Relaxed structures: Pmn21 Cu2MgSiSe4(010) on I-42d CuInS2(101)

2 cells of Cu2MgSiSe4(010) on 3 of CuInS2(101), with [10-1] along [1-3-1]; the film is strained by +4.2% and −4.6% in the plane and −0.1% along its normal. The learned potential PET-MAD placed the film on the substrate, for up to three pairs of terminations. DFT then relaxed up to 6 Å on each side of the interface, with the rest of the substrate held and the rest of the film rigid, and the same atoms of each slab alone.

The strained slab of Pmn21 Cu2MgSiSe4(010) alone (32 Cu, 16 Mg, 64 Se and 16 Si atoms), relaxed in r2SCAN+rVV10:
128
Lattice="8.2456 6.1944 0 -8.2456 6.1944 0 0 0 38.4" pbc="T T F"
Se -1.244 1.702 6.671
Se -5.744 7.897 6.67
Se -1.244 7.897 6.671
Se 2.502 7.897 6.67
Cu -5.545 5.744 7.521
Cu -1.449 5.745 7.52
Cu 2.701 5.744 7.52
Cu 6.796 5.745 7.52
Se 0.626 4.638 7.673
Se 0.626 10.833 7.673
Si 0.629 2.338 7.825
Si 0.629 8.533 7.825
Mg -3.494 8.318 7.95
Mg 4.752 8.318 7.95
Se -3.497 4.753 8.113
Se 4.749 4.753 8.113
Se 0.629 1.714 10.053
Mg 0.627 5.329 10.147
Se 0.629 7.908 10.053
Mg 0.627 11.523 10.147
Si -3.497 5.433 10.314
Si 4.748 5.433 10.314
Se -3.496 7.703 10.437
Se 4.75 7.703 10.437
Cu -1.376 2.331 11.206
Cu 2.632 2.331 11.213
Cu -1.376 8.526 11.206
Cu 2.632 8.525 11.213
Se -5.385 4.694 11.381
Se -1.609 4.693 11.377
Se 2.861 4.694 11.381
Se -1.609 10.887 11.377
Se -1.241 1.607 13.526
Se -5.733 7.802 13.534
Se -1.241 7.801 13.526
Se 2.513 7.802 13.534
Cu -5.521 5.435 13.679
Cu -1.493 5.446 13.669
Cu 2.724 5.435 13.679
Cu 6.753 5.446 13.669
Se 0.616 4.606 14.481
Se 0.616 10.801 14.481
Si 0.633 2.338 14.63
Si 0.633 8.532 14.63
Mg -3.48 8.435 14.734
Mg 4.765 8.435 14.734
Se -3.503 4.795 14.811
Se 4.742 4.795 14.811
Se 0.619 1.698 16.831
Se 0.619 7.892 16.831
Mg 0.647 5.337 16.915
Mg 0.648 11.531 16.915
Si -3.487 5.435 17.013
Si 4.759 5.435 17.013
Se -3.507 7.702 17.167
Se 4.738 7.702 17.167
Cu -1.399 2.341 17.966
Cu 2.629 2.347 17.976
Cu -1.399 8.535 17.966
Cu 2.629 8.541 17.976
Se -5.358 4.7 18.122
Se -1.608 4.708 18.111
Se 2.887 4.7 18.122
Se -1.609 10.902 18.111
Se -1.241 1.607 20.28
Se -5.733 7.802 20.288
Se -1.241 7.801 20.28
Se 2.513 7.802 20.288
Cu -5.521 5.435 20.433
Cu -1.493 5.446 20.423
Cu 2.724 5.435 20.433
Cu 6.753 5.446 20.423
Se 0.616 4.606 21.235
Se 0.616 10.801 21.235
Si 0.633 2.338 21.384
Si 0.633 8.532 21.384
Mg -3.48 8.435 21.488
Mg 4.765 8.435 21.488
Se -3.503 4.795 21.565
Se 4.742 4.795 21.565
Se 0.619 1.698 23.585
Se 0.619 7.892 23.585
Mg 0.647 5.337 23.669
Mg 0.648 11.531 23.669
Si -3.487 5.435 23.767
Si 4.759 5.435 23.767
Se -3.507 7.702 23.921
Se 4.738 7.702 23.921
Cu -1.399 2.341 24.72
Cu 2.629 2.347 24.73
Cu -1.399 8.535 24.72
Cu 2.629 8.541 24.73
Se -5.358 4.7 24.876
Se -1.608 4.708 24.865
Se 2.887 4.7 24.876
Se -1.609 10.902 24.865
Se -1.241 1.607 27.034
Se -5.733 7.802 27.042
Se -1.241 7.801 27.034
Se 2.513 7.802 27.042
Cu -5.521 5.435 27.187
Cu -1.493 5.446 27.177
Cu 2.724 5.435 27.187
Cu 6.753 5.446 27.177
Se 0.618 4.622 27.967
Se 0.618 10.817 27.967
Si 0.633 2.358 28.103
Si 0.633 8.552 28.103
Se -3.502 4.832 28.332
Se 4.744 4.832 28.332
Mg -3.483 8.458 28.252
Mg 4.763 8.458 28.252
Se 0.631 1.674 30.292
Se 0.631 7.869 30.292
Mg 0.635 5.25 30.452
Mg 0.635 11.444 30.452
Si -3.493 5.471 30.561
Si 4.753 5.471 30.561
Se -3.493 7.761 30.717
Se 4.752 7.761 30.717
Cu -1.406 2.679 30.866
Cu 2.666 2.684 30.871
Cu -1.406 8.873 30.866
Cu 2.666 8.878 30.871
Se -5.354 4.826 31.732
Se -1.629 4.822 31.724
Se 2.892 4.826 31.732
Se -1.629 11.017 31.724

The interface (62 Cu, 30 In, 16 Mg, 60 S, 64 Se and 16 Si atoms), relaxed in r2SCAN+rVV10:
248
Lattice="8.2456 6.1944 0 -8.2456 6.1944 0 0 0 64" pbc="T T F"
S -4.144 5.666 6.747
S 1.353 5.666 6.747
S 6.85 5.666 6.747
S -1.138 3.288 7.948
S 4.359 3.288 7.948
S 1.611 9.483 7.948
In -5.107 7.411 8.032
In 0.39 7.411 8.032
In 5.887 7.411 8.032
In -2.731 5.019 8.613
In 2.766 5.019 8.613
In 0.017 11.214 8.613
S -6.98 7.021 9.53
S -1.483 7.021 9.53
S 4.014 7.021 9.53
Cu -0.102 2.672 9.888
Cu -2.851 8.867 9.888
Cu 2.646 8.867 9.888
S -4.26 4.461 10.532
S 1.237 4.461 10.532
S -1.512 10.655 10.532
Cu -5.479 6.309 11.134
Cu 0.018 6.309 11.134
Cu 5.515 6.309 11.134
S -1.388 1.922 11.644
S -4.137 8.117 11.644
S 1.36 8.117 11.644
In -2.748 3.852 12.392
In 2.748 3.852 12.392
In 0 10.046 12.392
S -6.712 5.705 13.008
S -1.215 5.705 13.008
S 4.282 5.705 13.008
In 0 1.364 13.623
In -2.748 7.559 13.623
In 2.748 7.559 13.623
S -4.123 3.289 14.382
S 1.374 3.289 14.382
S -1.374 9.483 14.382
Cu -5.497 5.071 14.855
Cu 0 5.071 14.855
Cu 5.497 5.071 14.855
S -4.282 6.925 15.471
S 1.215 6.925 15.471
S 6.712 6.925 15.471
Cu -2.748 2.584 16.086
Cu 2.748 2.584 16.086
Cu 0 8.778 16.086
S -1.374 4.367 16.559
S 4.123 4.367 16.559
S 1.374 10.561 16.559
In 0 0.097 17.318
In -2.748 6.291 17.318
In 2.749 6.291 17.318
S 1.534 1.95 17.934
S -1.215 8.144 17.934
S 4.282 8.144 17.934
In 0 3.803 18.55
In -2.748 9.998 18.55
In 2.748 9.998 18.55
S -4.123 5.728 19.308
S 1.374 5.728 19.308
S 6.871 5.728 19.308
Cu -5.497 7.51 19.781
Cu 0 7.51 19.781
Cu 5.497 7.51 19.781
S -1.534 3.17 20.397
S 3.963 3.17 20.397
S 1.215 9.364 20.397
Cu -2.748 5.023 21.013
Cu 2.748 5.023 21.013
Cu 0 11.217 21.013
S -6.871 6.806 21.485
S -1.374 6.806 21.485
S 4.123 6.806 21.485
In 0 2.536 22.244
In -2.748 8.73 22.244
In 2.748 8.73 22.244
S -3.963 4.389 22.86
S 1.534 4.389 22.86
S -1.215 10.584 22.86
In -5.497 6.243 23.476
In 0 6.243 23.476
In 5.497 6.243 23.476
S -1.374 1.972 24.235
S -4.123 8.167 24.235
S 1.374 8.167 24.235
Cu -2.748 3.755 24.707
Cu 2.748 3.755 24.707
Cu 0 9.95 24.707
S -7.031 5.609 25.323
S -1.534 5.609 25.323
S 3.963 5.609 25.323
Cu 0.004 1.273 25.933
Cu 2.77 7.484 25.946
Cu -2.779 7.438 25.95
S 1.397 3.028 26.416
S -1.413 9.24 26.369
S 4.178 9.242 26.439
In -5.453 4.96 27.117
In 0.05 4.971 27.139
In 5.462 4.947 27.165
S 6.908 6.878 27.704
S -3.959 6.827 27.833
S 1.55 6.846 27.8
In -0.093 8.629 28.37
In 2.68 2.425 28.488
In -2.754 2.571 28.527
S 1.301 10.6 29.014
S 4.052 4.411 29.136
Cu -7.982 6.359 29.108
S -1.293 4.53 29.205
Cu 3.083 6.439 29.398
Cu -2.417 6.501 29.43
S 1.145 1.805 30.287
S 4.12 8.12 30.433
Cu 0.404 3.883 30.503
S -1.271 8.1 30.477
Cu -2.716 9.73 30.581
Cu 2.625 9.745 30.603
Se 1.584 5.231 32.119
Cu -2.815 7.367 32.053
Se -3.009 4.993 32.26
Cu 5.357 7.585 32.34
Cu 1.395 1.149 32.446
Se 5.402 5.16 32.382
Se 1.618 11.132 32.396
Cu 1.397 7.417 33.035
Se -4.749 8.294 33.139
Si 3.449 4.379 33.29
Mg -0.704 4.555 33.426
Se -0.71 1.914 33.467
Si -4.775 4.369 33.593
Mg -0.649 10.556 33.554
Se -0.796 8.005 33.659
Se 3.472 8.278 33.685
Se 3.376 4.896 35.555
Mg -4.808 7.721 35.643
Si -0.714 1.284 35.707
Se -4.801 5.142 35.732
Se -0.706 5.173 35.935
Si -0.724 7.447 35.861
Mg 3.417 7.425 36.043
Se -0.709 11.404 35.95
Cu 5.425 4.392 36.738
Cu 1.412 10.594 36.741
Cu 1.367 4.341 36.77
Cu -2.803 4.369 36.77
Se -2.53 2.021 36.923
Se 1.156 1.98 36.856
Se -2.588 8.217 36.939
Se 1.129 8.241 36.957
Se -6.697 5.102 39.068
Se -2.943 5.1 39.076
Se 1.549 5.102 39.068
Se 5.303 5.1 39.076
Cu 1.297 1.262 39.211
Cu -2.731 7.468 39.221
Cu 1.297 7.456 39.211
Cu 5.515 7.468 39.221
Se -4.84 8.296 40.023
Se 3.406 8.296 40.023
Si -4.822 4.37 40.172
Si 3.423 4.37 40.172
Mg -0.69 4.467 40.276
Mg -0.69 10.662 40.276
Se -0.713 1.913 40.353
Se -0.713 8.107 40.353
Se -4.836 5.01 42.374
Se 3.409 5.01 42.374
Mg -4.808 7.566 42.457
Mg 3.438 7.566 42.457
Si -0.696 1.273 42.555
Si -0.696 7.468 42.555
Se -0.717 5.201 42.709
Se -0.717 11.395 42.709
Cu -2.827 4.361 43.518
Cu 1.391 4.367 43.508
Cu 5.419 4.361 43.518
Cu 1.391 10.561 43.508
Se -2.568 2.008 43.664
Se 1.182 2 43.654
Se -2.568 8.202 43.664
Se 1.182 8.195 43.654
Se -6.697 5.102 45.822
Se -2.943 5.1 45.83
Se 1.549 5.102 45.822
Se 5.303 5.1 45.83
Cu 1.297 1.262 45.966
Cu -2.731 7.468 45.975
Cu 1.297 7.456 45.966
Cu 5.515 7.468 45.975
Se -4.84 8.296 46.778
Se 3.406 8.296 46.778
Si -4.822 4.37 46.926
Si 3.423 4.37 46.926
Mg -0.69 4.467 47.031
Mg -0.69 10.662 47.031
Se -0.713 1.913 47.107
Se -0.713 8.107 47.107
Se -4.836 5.01 49.128
Se 3.409 5.01 49.128
Mg -4.808 7.566 49.211
Mg 3.438 7.566 49.211
Si -0.696 1.273 49.309
Si -0.696 7.468 49.309
Se -0.717 5.201 49.463
Se -0.717 11.395 49.463
Cu -2.827 4.361 50.272
Cu 1.391 4.367 50.263
Cu 5.419 4.361 50.272
Cu 1.391 10.561 50.263
Se -2.568 2.008 50.418
Se 1.182 2 50.408
Se -2.568 8.202 50.418
Se 1.182 8.195 50.408
Se -6.697 5.102 52.576
Se -2.943 5.1 52.584
Se 1.549 5.102 52.576
Se 5.303 5.1 52.584
Cu 1.297 1.262 52.72
Cu -2.731 7.468 52.729
Cu 1.297 7.456 52.72
Cu 5.515 7.468 52.729
Se -4.838 8.28 53.509
Se 3.408 8.28 53.509
Si -4.822 4.35 53.645
Si 3.424 4.35 53.645
Mg -0.692 4.444 53.794
Mg -0.693 10.639 53.794
Se -0.712 1.876 53.875
Se -0.712 8.071 53.875
Se -4.825 5.034 55.834
Se 3.421 5.034 55.834
Mg -4.821 7.653 55.994
Mg 3.425 7.653 55.994
Si -0.703 1.237 56.104
Si -0.703 7.432 56.104
Se -0.703 5.142 56.26
Se -0.703 11.336 56.26
Cu -2.789 4.024 56.414
Cu 1.384 4.029 56.408
Cu -2.789 10.219 56.414
Cu 1.384 10.224 56.408
Se 1.161 1.886 57.266
Se -2.564 8.076 57.274
Se 1.161 8.08 57.266
Se 5.682 8.076 57.274
